Relaxed structures: amorphous SiO2/HfO2 with an oxide layer of 75% Nb and 25% Ce

Each slab has the added oxide between SiO2 below and HfO2 above. Learned potentials melted, quenched and relaxed it. DFT then relaxed only its middle, for up to 12 steps.

A slab (Ce2Hf24Nb6O115Si24), relaxed in r2SCAN:
171
Lattice="10.5 0 0 0 10.5 0 0 0 30" pbc="T T F"
O 7.487 4.775 5.366
O 4.785 4.361 5.475
O 6.222 2.207 5.638
O 2.153 3.563 5.835
O 9.976 4.324 5.799
O 9.567 6.902 5.831
Si 6.265 3.812 5.924
O 0.274 1.742 6.125
Si 8.825 5.439 6.129
O 1.538 8.068 6.051
O 9.984 9.557 6.22
O 6.051 10.086 6.198
O 8.296 1.01 6.292
Si 0.625 3.317 6.369
Si 3.409 4.463 6.358
O 2.889 5.972 6.38
O 4.306 8.141 6.455
Si 6.728 1.001 6.622
Si 10.488 8.053 6.569
Si 9.77 0.587 6.712
Si 2.859 7.511 6.819
Si 5.507 8.925 7.201
O 6.395 3.799 7.545
O 8.242 5.737 7.615
O 6.797 7.999 7.639
O 0.604 3.731 7.923
O 3.838 4.085 7.892
O 6.477 1.127 8.25
O 0.049 7.833 8.221
O 9.853 0.628 8.319
Si 7.15 6.618 8.432
O 2.609 7.785 8.403
O 4.895 9.647 8.519
Si 5.287 4.387 8.554
O 5.663 5.964 8.62
Si 1.279 8.145 9.248
Si 5.894 0.145 9.414
Si 0.516 3.492 9.533
Si 0.116 0.444 9.724
O 1.196 9.726 9.658
O 7.818 6.82 9.833
O 0.764 1.926 9.989
O 5.223 3.773 10.023
O 9.526 3.958 10.003
O 7.059 9.789 10.198
O 1.583 4.477 10.278
O 1.165 7.13 10.505
O 5.322 1.179 10.553
O 9.532 10.496 10.86
Si 5.784 2.669 11.046
O 7.394 2.834 11.043
O 3.71 8.609 11.038
Si 1.721 5.79 11.228
Si 8.621 3.851 11.335
Si 8.235 9.664 11.328
Si 7.606 6.791 11.412
O 3.232 6.005 11.797
O 8.505 8.107 11.778
O 8.13 5.316 11.884
O 6.077 7.011 11.895
Nb 4.243 7.607 12.301
O 5.253 3.083 12.534
O 9.528 3.127 12.453
O 0.841 5.565 12.583
O 7.741 10.249 12.777
O 5.257 9.358 13.129
Si 6.73 9.509 13.781
O 2.165 3.637 13.942
O 3.145 8.313 13.937
Si 1.118 4.927 14.037
Si 9.585 3.027 14.052
O 3.666 1.563 14.25
Ce 4.484 3.856 14.294
O 4.632 6.165 14.268
O 0.18 1.909 14.467
O 7.149 8.072 14.544
O 10.203 4.425 14.636
O 8.165 2.779 14.707
Hf 4.143 10.051 14.78
O 1.941 10.421 14.84
O 6.367 10.453 15.05
Nb 1.968 1.896 15.138
O 1.795 5.889 15.112
O 6.577 4.917 15.374
Nb 6.036 6.71 15.575
Hf 3.002 7.286 15.699
O 9.827 9.59 15.709
O 4.82 8.395 15.871
Si 0.89 9.878 16.027
O 5.316 2.735 16.16
O 2.791 2.907 16.448
Hf 7.227 3.087 16.392
O 1.629 8.514 16.426
Ce 7.918 9.512 16.629
O 4.054 0.42 16.734
O 4.438 6.124 16.789
O 0.977 0.803 16.898
O 7.742 1.22 17.02
O 7.255 6.982 17.115
Nb 4.231 1.96 17.705
O 7.399 4.036 18.139
O 6.653 9.701 18.413
O 9.541 7.408 18.54
O 4.427 3.795 18.605
O 2.156 4.845 18.607
O 2.471 7.269 18.56
O 9.416 10.095 18.569
O 9.629 4.982 18.666
Hf 4.048 5.91 18.739
O 9.613 2.044 18.757
Nb 7.954 6.11 18.8
O 2.024 9.95 18.771
O 5.793 1.816 18.901
O 2.669 1.9 18.932
Nb 0.816 0.911 19.033
Hf 7.8 1.022 19.069
O 6.054 5.774 19.137
Hf 0.737 6.288 19.073
Hf 6.13 3.808 19.921
O 4.468 7.632 19.906
Hf 2.482 3.62 20.114
O 7.662 7.621 20.099
Hf 2.683 8.727 20.111
Hf 9.464 8.803 20.132
Hf 9.518 3.541 20.158
Hf 5.964 8.935 20.175
O 0.824 2.423 20.388
O 7.731 2.508 20.438
O 0.773 7.769 20.439
O 7.904 4.992 20.572
O 4.284 10.065 20.618
O 0.441 10.367 20.625
O 4.16 4.817 20.687
O 0.758 4.956 20.661
O 7.762 10.175 20.664
O 2.497 3.77 22.279
O 5.999 3.766 22.277
O 9.494 3.768 22.276
O 2.501 9.02 22.283
O 5.995 9.018 22.277
O 9.496 9.017 22.28
O 2.497 1.047 22.475
O 5.995 1.046 22.476
O 9.496 1.044 22.474
O 2.498 6.298 22.474
O 5.997 6.295 22.471
O 9.497 6.296 22.474
Hf 0.746 5.185 22.761
Hf 4.247 5.183 22.76
Hf 7.746 5.183 22.76
Hf 0.747 10.434 22.764
Hf 4.246 10.432 22.765
Hf 7.745 10.433 22.762
Hf 2.497 2.52 23.864
Hf 5.996 2.52 23.864
Hf 9.495 2.521 23.861
Hf 2.499 7.769 23.866
Hf 5.997 7.77 23.862
Hf 9.497 7.77 23.865
O 0.744 3.817 24.235
O 4.248 3.815 24.235
O 7.747 3.817 24.238
O 0.746 9.066 24.239
O 4.25 9.065 24.241
O 7.744 9.066 24.236
O 0.746 1.375 24.288
O 4.245 1.373 24.29
O 7.747 1.375 24.286
O 0.748 6.624 24.288
O 4.248 6.622 24.286
O 7.747 6.624 24.286

A slab (Ce2Hf24Nb6O115Si24), relaxed in r2SCAN:
171
Lattice="10.5 0 0 0 10.5 0 0 0 30" pbc="T T F"
O 8.751 1.072 5.381
O 0.899 1.515 5.498
O 9.747 3.645 5.589
O 7.981 8.925 5.659
O 6.188 0.344 5.859
O 3.649 1.097 5.913
O 9.071 6.394 5.865
Si 9.928 2.061 5.969
Si 7.746 10.481 6.098
O 7.373 4.471 6.237
Si 8.949 4.845 6.37
Si 2.13 1.106 6.496
Si 8.864 7.868 6.54
O 10.311 8.581 6.619
Si 5.07 1.144 6.711
O 5.533 2.681 6.877
O 1.906 10.106 7.073
Si 6.373 3.944 7.388
O 9.815 1.931 7.598
O 2.064 2.247 7.63
O 8.029 0.079 7.704
O 5.334 5.141 7.729
Si 0.784 9.171 7.756
O 9.45 4.824 7.927
O 8.181 7.773 8.025
O 4.922 0.519 8.211
O 1.421 7.861 8.442
Si 9.256 0.728 8.537
O 7.304 3.575 8.682
O 10.433 10.126 8.768
O 3.167 4.187 8.878
Si 4.35 5.271 8.997
Si 2.384 2.801 9.093
O 3.718 6.763 9.077
Si 8.449 4.604 9.239
Si 2.653 7.863 9.529
Si 4.174 0.269 9.599
Si 8.035 7.576 9.62
O 7.761 5.999 9.704
O 3.309 9.364 9.675
O 3.261 1.594 9.841
O 8.625 1.277 9.886
O 1.093 2.924 10.064
O 6.757 8.451 10.094
O 5.108 4.947 10.379
O 5.424 0.165 10.623
O 9.08 4.063 10.603
O 9.284 8.042 10.608
O 2.094 7.35 10.952
Si 6.428 9.558 11.217
Si 8.772 1.037 11.473
Si 0.763 2.46 11.593
O 10.418 1.05 11.662
Si 5.435 4.388 11.85
O 7.785 10.266 11.776
O 4.741 2.92 12.031
O 7.038 4.352 12.087
Si 8.674 3.823 12.217
Si 9.309 7.871 12.254
O 8.232 2.231 12.393
O 2.127 2.474 12.427
O 5.608 8.84 12.447
O 3.661 0.461 12.545
O 10.424 3.543 12.464
Si 1.756 7.032 12.49
O 0.122 6.966 12.649
O 7.898 7.206 12.597
Si 3.623 2.078 12.823
O 5.048 5.417 13.029
O 2.138 5.615 13.151
O 2.46 8.242 13.338
O 9.577 9.161 13.269
Nb 4.031 9.329 13.365
O 8.818 4.754 13.62
Ce 6.924 5.932 14.039
O 3.734 2.3 14.4
Ce 0.576 4.775 14.409
Nb 8.924 9.588 15.022
O 4.449 9.833 14.968
O 5.23 6.936 15.229
O 8.36 7.529 15.176
O 7.124 9.887 15.21
O 9.566 0.735 15.529
O 10.423 3.357 15.598
O 2.808 4.249 16.019
O 5.344 4.266 16.021
O 5.485 1.541 16.149
O 2.558 6.851 16.132
Nb 4.188 5.836 16.232
Nb 3.767 2.614 16.273
O 0.051 6.343 16.403
O 7.615 5.466 16.508
Nb 5.893 10.361 16.652
O 9.499 8.976 16.755
O 2.75 1.167 16.888
Nb 8.639 6.935 16.945
Hf 9.592 2.183 17.007
Si 1.359 6.921 17.217
O 4.551 9.308 17.37
O 7.927 3.022 17.557
O 1.375 8.531 17.617
Hf 6.425 4.215 17.878
O 4.741 5.987 18.038
O 7.366 7.933 17.971
O 4.601 3.003 18.087
Hf 2.812 9.966 18.097
O 6.765 0.339 18.22
O 0.571 2.645 18.226
O 1.72 6.047 18.54
O 9.293 0.724 18.569
Hf 10.124 9.352 18.646
O 9.839 7.222 18.743
O 7.537 5.558 19.144
O 1.14 10.491 19.322
O 3.831 0.65 19.373
O 3.465 8.554 19.634
O 6.343 3.54 19.945
Hf 3.801 6.343 19.934
Hf 7.44 7.583 19.932
Hf 0.418 1.88 19.969
Hf 4.239 2.64 20.028
Hf 7.6 0.445 20.071
O 3.528 4.45 20.084
Hf 0.356 5.944 20.145
O 9.96 4.144 20.192
O 8.761 9.245 20.162
O 6.306 9.288 20.364
Hf 7.991 4.404 20.704
Hf 4.484 9.85 20.701
O 2.233 2.088 20.829
O 5.642 6.816 20.789
O 5.689 1.283 20.912
O 8.985 1.805 20.873
O 2.045 6.737 20.933
O 9.007 6.529 20.953
O 0.437 0.258 22.505
O 3.939 0.253 22.502
O 7.443 0.251 22.503
O 0.445 5.508 22.51
O 3.937 5.501 22.507
O 7.438 5.502 22.505
O 0.44 2.786 22.696
O 3.94 2.779 22.699
O 7.442 2.778 22.698
O 0.442 8.034 22.698
O 3.94 8.028 22.701
O 7.442 8.028 22.699
Hf 2.188 1.667 22.985
Hf 5.689 1.665 22.986
Hf 9.192 1.666 22.988
Hf 2.19 6.915 22.993
Hf 5.69 6.915 22.99
Hf 9.192 6.917 22.989
Hf 7.441 4.25 24.088
Hf 0.441 4.252 24.09
Hf 3.939 4.25 24.09
Hf 0.441 9.504 24.089
Hf 3.941 9.502 24.087
Hf 7.442 9.501 24.088
O 2.189 0.296 24.457
O 5.69 0.294 24.459
O 9.189 0.294 24.463
O 2.188 3.102 24.514
O 5.691 3.102 24.513
O 9.192 3.103 24.516
O 2.19 5.545 24.469
O 5.689 5.543 24.463
O 9.188 5.544 24.46
O 2.19 8.355 24.517
O 5.691 8.353 24.513
O 9.192 8.353 24.516

A slab (Ce2Hf24Nb6O115Si24), relaxed in r2SCAN:
171
Lattice="10.5 0 0 0 10.5 0 0 0 31" pbc="T T F"
O 8.5 3.417 5.482
O 6.526 1.433 6.001
Si 7.221 2.867 6.402
O 3.839 0.305 6.57
O 5.876 3.805 6.615
Si 9.366 3.855 6.872
Si 5.399 0.698 6.967
O 9.153 5.465 7.024
O 0.466 3.497 7.092
O 6.089 9.77 7.235
O 1.533 9.385 7.421
Si 2.679 0.043 7.718
O 3.312 3.668 7.715
O 8.234 2.994 7.754
O 7.688 7.738 7.812
O 1.906 1.447 7.95
Si 4.943 3.433 7.925
Si 1.785 3.06 8.017
Si 8.811 6.591 8.145
O 5.182 1.82 8.157
O 10.291 7.312 8.337
Si 6.584 8.789 8.402
Si 1.046 8.331 8.6
O 2.461 7.602 9.044
O 5.242 8.067 9.025
O 5.672 4.279 9.105
O 3.459 9.999 9.064
O 8.081 5.749 9.342
O 1.367 3.552 9.513
O 7.314 9.8 9.451
Si 3.756 8.474 9.596
O 0.505 9.265 9.814
Si 6.977 4.723 10.027
O 7.821 3.51 10.774
Si 1.341 4.173 11.027
Si 7.314 9.634 11.069
O 6.211 5.581 11.167
O 3.808 8.532 11.169
O 1.693 5.761 11.299
Si 10.431 9.256 11.318
O 6.828 8.138 11.416
O 10.297 4.065 11.509
O 8.874 9.681 11.488
O 6.254 0.182 11.732
O 2.421 3.361 11.899
Si 8.95 3.296 11.956
O 0.168 7.797 12.016
O 0.777 10.432 12.015
Si 6.382 6.809 12.184
O 9.437 1.809 12.414
Si 1.32 6.771 12.524
Si 3.949 8.27 12.747
O 4.063 1.618 12.853
Si 5.281 0.549 13.014
O 5.013 7.083 12.988
Si 0.138 0.929 13.12
O 2.509 7.667 13.17
Si 2.781 2.562 13.272
O 8.309 3.932 13.304
O 7.501 6.415 13.261
O 4.493 9.65 13.42
O 1.375 1.812 13.66
O 0.816 5.836 13.795
O 6.354 1.216 14.038
Si 7.772 5.137 14.191
O 10.107 10.455 14.31
O 3.043 3.488 14.572
O 8.877 5.747 15.245
O 2.017 9.843 15.169
Si 7.309 1.165 15.348
O 6.646 4.84 15.32
O 7.793 10.107 15.506
O 8.58 2.098 15.625
Nb 0.264 5.716 15.578
Nb 0.374 9.581 15.851
O 0.146 7.635 15.995
O 5.419 9.579 16.02
O 0.092 3.913 16.131
O 3.268 1.266 16.322
O 3.404 7.902 16.342
O 7.142 7.687 16.436
Nb 3.626 9.873 16.52
O 6.27 1.593 16.579
Si 6.911 9.285 16.594
Ce 2.518 3.16 16.674
O 1.759 5.657 16.89
Nb 7.322 5.892 16.875
O 10.21 0.366 17.077
Hf 9.573 2.363 17.393
O 1.645 9.204 17.598
Nb 2.4 7.24 17.771
O 4.437 3.531 17.933
O 8.823 5.762 17.928
O 1.018 2.336 17.983
O 7.75 3.376 17.983
O 7.397 9.793 18.022
Nb 6.003 2.574 18.139
O 4.159 10.076 18.222
O 6.222 5.572 18.278
O 3.845 6.541 18.615
Ce 0.938 0.241 19.307
O 9.199 1.379 19.322
O 5.987 1.267 19.536
O 1.429 7.026 19.536
O 2.876 1.464 19.73
Hf 7.901 4.981 19.74
O 9.736 3.877 19.789
O 6.11 3.722 19.914
O 9.601 9.292 19.893
Hf 7.837 10.26 19.914
Hf 4.56 5.189 19.996
O 2.558 4.356 20.053
O 5.989 9.26 20.133
O 2.567 9.353 20.054
Hf 4.257 10.447 20.239
Hf 0.673 5.285 20.431
O 9.25 6.291 20.529
O 6.478 6.159 20.686
O 0.778 1.473 21.182
Hf 9.514 2.475 21.295
Hf 2.611 2.677 21.33
O 4.086 6.697 21.259
Hf 2.414 7.893 21.43
O 7.798 1.225 21.483
Hf 6.114 2.457 21.51
Hf 5.885 7.849 21.502
Hf 9.723 7.992 21.462
O 4.399 1.387 21.711
O 7.885 3.849 21.767
O 4.401 3.929 21.817
O 7.839 8.835 21.812
O 0.782 3.861 21.914
O 0.879 6.586 21.928
O 4.232 9.13 21.948
O 0.816 9.165 21.95
O 2.572 7.969 23.546
O 2.571 2.717 23.555
O 6.067 2.721 23.557
O 9.573 2.724 23.553
O 6.072 7.972 23.55
O 9.571 7.974 23.554
O 6.074 0 23.743
O 9.573 0.001 23.74
O 2.571 5.243 23.742
O 6.073 5.247 23.745
O 2.573 10.495 23.748
O 9.57 5.251 23.751
Hf 0.819 4.132 24.037
Hf 4.322 4.128 24.036
Hf 7.822 4.135 24.038
Hf 0.822 9.383 24.032
Hf 4.323 9.382 24.032
Hf 7.823 9.383 24.033
Hf 2.572 1.466 25.139
Hf 6.073 1.466 25.138
Hf 9.573 1.467 25.135
Hf 2.573 6.716 25.13
Hf 6.073 6.719 25.133
Hf 9.572 6.721 25.139
O 0.818 2.76 25.511
O 4.318 2.761 25.515
O 7.824 2.759 25.509
O 0.824 8.011 25.505
O 4.321 8.011 25.504
O 7.821 8.013 25.506
O 0.821 0.317 25.561
O 4.325 0.319 25.56
O 7.823 0.318 25.561
O 0.824 5.57 25.562
O 4.322 5.57 25.556
O 7.82 5.571 25.567

A slab (Ce2Hf24Nb6O115Si24), relaxed in r2SCAN:
171
Lattice="10.5 0 0 0 10.5 0 0 0 30" pbc="T T F"
O 1.021 2.878 5.399
O 8.848 3.365 5.379
O 9.662 0.844 5.529
O 8.934 8.699 5.526
O 3.728 3.622 5.564
O 1.872 5.429 5.586
O 8.555 5.945 5.609
O 5.6 1.878 5.867
Si 10.038 2.383 5.919
O 6.349 4.383 5.861
Si 2.183 3.877 5.994
Si 7.954 4.515 6.125
O 3.03 7.819 6.213
Si 5.149 3.364 6.313
Si 9.135 7.288 6.328
Si 8.817 10.15 6.261
O 4.617 9.996 6.381
O 7.244 10.468 6.378
Si 1.817 6.752 6.541
O 0.26 7.228 6.505
Si 5.798 0.552 6.758
Si 4.233 8.568 7.048
O 5.679 7.827 7.243
O 10.024 2.492 7.547
O 2.139 3.711 7.615
O 8.171 4.303 7.74
O 8.223 7.359 7.687
O 9.385 9.998 7.762
O 4.959 3.397 7.94
O 2.187 6.271 8.052
O 5.723 0.973 8.34
Si 6.803 7.678 8.412
Si 9.48 3.697 8.489
O 0.044 4.913 8.591
Si 1.66 4.864 8.648
O 3.749 8.803 8.562
O 1.15 9.013 8.56
Si 10.202 9.527 9.044
Si 5.304 2.329 9.139
O 6.265 6.488 9.404
Si 2.449 8.797 9.477
O 7.056 8.933 9.459
O 9.499 8.339 9.942
O 9.312 3.114 9.961
O 10.306 0.286 10.054
O 6.496 2.937 10.072
O 2.245 4.786 10.127
O 4.13 1.957 10.191
O 2.303 7.486 10.398
O 2.549 10.007 10.541
Si 8.09 8.656 10.724
O 1.629 2.469 10.992
Si 6.078 6.54 11.024
Si 3.127 2.085 11.459
O 4.671 7.186 11.514
Si 9.926 0.265 11.627
Si 9.577 3.238 11.552
Si 6.649 3.566 11.558
Si 1.868 4.138 11.578
O 6.014 5.045 11.617
O 7.357 7.447 11.55
O 8.532 9.869 11.738
Si 3.075 7.195 11.776
O 0.259 4.287 11.97
O 8.152 3.788 12.099
Si 2.284 9.985 12.139
O 9.668 1.745 12.194
O 3.279 3.525 12.266
O 3.172 0.813 12.542
O 2.378 5.904 12.491
O 0.691 10.124 12.458
O 5.91 2.49 12.578
O 2.775 8.532 12.745
Nb 5.609 2.02 14.372
O 1.357 4.352 14.511
O 5.835 0.129 14.742
Ce 2.017 6.278 14.827
O 4.177 3.038 14.961
O 6.939 3.067 15.059
O 4.266 6.826 15.3
O 9.37 7.081 15.445
O 0.026 1.563 15.935
O 1.932 8.097 15.991
Hf 0.894 3.479 16.192
O 9.586 4.266 16.213
O 6.607 8.049 16.23
O 7.972 9.882 16.432
O 5.234 1.462 16.627
Nb 5.96 10.058 16.616
Hf 7.829 3.86 16.691
Nb 8.588 7.869 16.745
O 4.921 4.867 16.773
O 1.998 5.17 16.805
Nb 5.17 6.821 16.826
O 2.534 2.34 16.939
Nb 4.333 3.097 16.957
O 4.51 8.966 17.003
O 10.163 9.105 17.036
Nb 9.576 0.475 17.065
O 7.233 5.823 17.129
O 8.134 1.887 17.17
Ce 2.015 8.953 17.828
O 0.683 0.569 18.326
O 5.924 3.182 18.388
O 3.79 6.755 18.375
O 0.788 3.617 18.52
O 6.103 0.123 18.622
O 1.182 7.131 18.648
O 9.031 7.153 18.59
O 3.268 0.299 18.77
O 3.461 3.638 18.792
O 8.384 3.882 18.833
O 8.762 0.258 18.893
Hf 2.123 5.379 18.858
Hf 2.092 1.947 19.033
O 6.243 7.425 19.009
Hf 7.407 1.79 19.145
Hf 7.543 5.845 19.196
O 0.952 9.088 20.122
Hf 4.686 0.247 20.159
Hf 10.032 3.728 20.218
Hf 4.741 7.029 20.221
Hf 10.305 7.357 20.236
Hf 10.169 0.107 20.306
Hf 4.899 3.6 20.275
O 6.01 5.28 20.396
O 0.755 5.39 20.384
O 0.729 1.976 20.515
O 5.987 1.876 20.596
O 4.009 8.886 20.642
O 3.477 1.941 20.701
O 8.717 2.036 20.717
O 3.465 5.422 20.656
O 8.813 5.562 20.745
O 8.986 8.905 20.794
O 4.742 0.194 22.389
O 9.99 0.191 22.37
O 4.74 3.692 22.389
O 9.99 3.686 22.374
O 4.743 7.188 22.388
O 9.99 7.191 22.372
O 2.214 0.19 22.577
O 7.461 0.187 22.573
O 2.216 3.686 22.579
O 7.461 3.688 22.567
O 2.217 7.191 22.578
O 7.462 7.187 22.564
Hf 3.332 1.938 22.875
Hf 8.579 1.938 22.852
Hf 3.333 5.439 22.872
Hf 8.581 5.438 22.852
Hf 3.331 8.941 22.871
Hf 8.579 8.937 22.851
Hf 0.738 0.188 23.96
Hf 5.997 0.186 23.971
Hf 0.742 3.685 23.962
Hf 5.998 3.687 23.968
Hf 0.742 7.189 23.959
Hf 5.999 7.185 23.966
O 4.703 1.942 24.348
O 9.947 1.937 24.327
O 4.702 5.439 24.348
O 9.948 5.439 24.326
O 4.702 8.941 24.343
O 9.946 8.943 24.325
O 1.889 1.935 24.396
O 7.146 1.939 24.384
O 1.888 5.438 24.388
O 7.146 5.438 24.383
O 1.887 8.938 24.392
O 7.145 8.932 24.385

A slab (Ce2Hf24Nb6O115Si24), relaxed in r2SCAN:
171
Lattice="10.5 0 0 0 10.5 0 0 0 30" pbc="T T F"
O 0.058 4.29 5.228
O 0.013 8.662 5.22
O 9.067 2.102 5.337
O 8.322 10.027 5.299
O 1.52 6.485 5.471
O 8.272 7.332 5.494
O 6.614 1.457 5.618
O 2.605 4.09 5.593
O 2.578 8.879 5.56
O 8.034 4.657 5.69
Si 9.26 3.594 5.897
Si 1.286 8.006 5.948
Si 9.034 8.709 5.87
Si 8.101 0.973 5.973
Si 1.323 4.971 5.968
O 4.821 10.1 5.983
O 4.25 2.17 6.077
O 4.728 7.453 6.114
O 4.949 4.838 6.416
Si 3.943 8.838 6.41
Si 5.319 1.043 6.473
Si 3.852 3.66 6.505
Si 8.076 6.075 6.497
Si 5.199 6.271 7.12
O 6.773 6.34 7.381
O 9.481 3.463 7.514
O 9.126 8.83 7.494
O 8.233 0.871 7.596
O 1.112 4.947 7.596
O 9.29 6.03 7.579
O 1.049 8.034 7.561
O 3.565 8.89 7.989
O 5.707 0.946 8.064
O 3.523 3.583 8.066
Si 10.117 4.784 8.218
Si 10.39 8.672 8.497
O 4.507 6.543 8.568
Si 7.152 0.854 8.815
O 1.491 1.993 8.842
O 0.318 10.124 9.084
Si 3.898 7.865 9.216
Si 2.693 3.036 9.316
O 7.43 2.176 9.731
O 10.012 7.738 9.738
O 10.035 4.742 9.805
O 7.32 10.096 9.843
Si 0.716 0.973 9.856
O 2.532 7.723 10.085
O 3.733 2.246 10.261
O 2.155 4.194 10.336
O 5.1 8.066 10.296
O 9.929 1.712 10.479
O 4.25 10.317 10.668
Si 8.452 2.148 10.996
O 1.762 0.674 11.074
Si 3.35 1.014 11.221
Si 9.813 7.787 11.335
Si 9.619 4.821 11.362
Si 4.808 9.067 11.518
Si 7.563 9.972 11.473
O 8.553 3.638 11.647
O 9.17 6.335 11.722
Si 2.338 7.607 11.703
O 8.795 8.96 11.762
Si 2.044 4.576 11.908
O 7.932 0.971 11.995
O 0.784 7.999 12.022
O 2.572 6.077 12.153
O 6.22 9.419 12.223
O 0.437 4.562 12.31
O 3.539 8.488 12.4
O 3.828 1.234 12.733
O 2.741 3.629 12.985
O 5.811 3.483 13.186
Nb 4.276 2.747 13.833
O 8.618 5.296 14.414
Nb 6.76 4.545 14.727
O 6.306 6.448 14.714
O 7.708 2.87 14.778
Ce 0.03 5.363 15.019
O 1.413 7.288 15.041
O 4.511 4.376 15.073
O 4.421 1.686 15.363
O 4.162 9.024 15.701
O 6.627 9.781 15.761
O 1.819 4.308 15.937
Hf 5.987 7.87 16.058
Nb 2.416 8.314 16.209
O 1.642 10.008 16.318
O 9.796 3.728 16.523
O 3.799 6.702 16.529
O 6.751 4.33 16.581
Nb 3.479 4.878 16.588
Hf 4.987 0.252 16.693
Hf 8.136 2.522 16.676
O 8.158 7.97 16.738
O 9.173 0.849 16.827
O 0.131 6.198 17.142
O 6.587 1.178 17.501
Hf 7.918 9.985 17.581
O 6.121 6.577 17.667
O 4.448 3.793 17.778
O 5.797 9.08 17.94
Nb 9.34 7.234 18.043
Hf 0.569 4.098 18.058
O 2.115 8.134 18.103
O 3.686 0.225 18.316
O 9.9 9.194 18.27
Ce 1.244 0.188 18.352
O 1.662 2.436 18.391
O 2.309 5.116 18.401
O 8.418 5.695 18.499
O 7.786 3.19 18.617
Hf 6.29 4.662 18.677
Nb 5.946 7.559 19.298
O 4.617 5.891 19.426
O 7.693 8.508 19.374
O 8.45 0.448 19.483
Hf 2.849 6.793 19.51
Hf 3.357 3.14 19.65
O 10.262 4.256 19.762
O 5.448 3.155 19.987
O 9.833 7.326 20.013
O 4.272 8.319 19.956
Hf 7.313 2.03 20.19
O 6.886 6.185 20.228
Hf 9.339 9.365 20.435
O 0.687 10.181 20.418
Hf 4.222 10.345 20.359
O 3.011 1.401 20.574
Hf 8.953 5.505 20.622
O 6.018 0.499 20.77
O 2.501 4.149 21.005
O 7.661 3.919 21.149
O 1.923 7.094 21.124
O 8.264 1.501 21.939
O 3.368 9.806 22.122
O 0.406 2.016 22.226
O 0.003 5.302 22.247
O 8.344 6.389 22.363
O 8.516 9.22 22.419
O 4.927 5.603 22.479
O 5.831 8.978 22.56
Hf 1.434 3.772 22.725
Hf 6.419 4.085 22.746
Hf 6.861 0.323 22.828
Hf 1.72 0.427 22.76
O 5.724 2.163 22.901
Hf 1.326 7.034 22.982
O 0.868 9.003 23.096
O 2.747 2.323 23.252
Hf 6.998 7.507 23.508
Hf 9.418 2.008 23.67
O 2.362 5.229 23.731
O 8.052 3.503 23.792
Hf 9.207 5.316 23.888
Hf 4.206 9.143 23.963
Hf 9.591 9.287 24.129
O 6.929 5.579 24.194
O 2.91 7.557 24.189
O 8.241 0.465 24.336
O 0.239 0.559 24.281
Hf 4.333 1.914 24.333
O 0.014 3.697 24.313
Hf 4.217 5.816 24.294
O 10.29 6.976 24.374
O 3.011 0.206 24.493
O 5.525 0.224 24.454
O 5.295 7.529 24.727
O 4.664 3.864 24.808
O 8.057 8.265 24.901
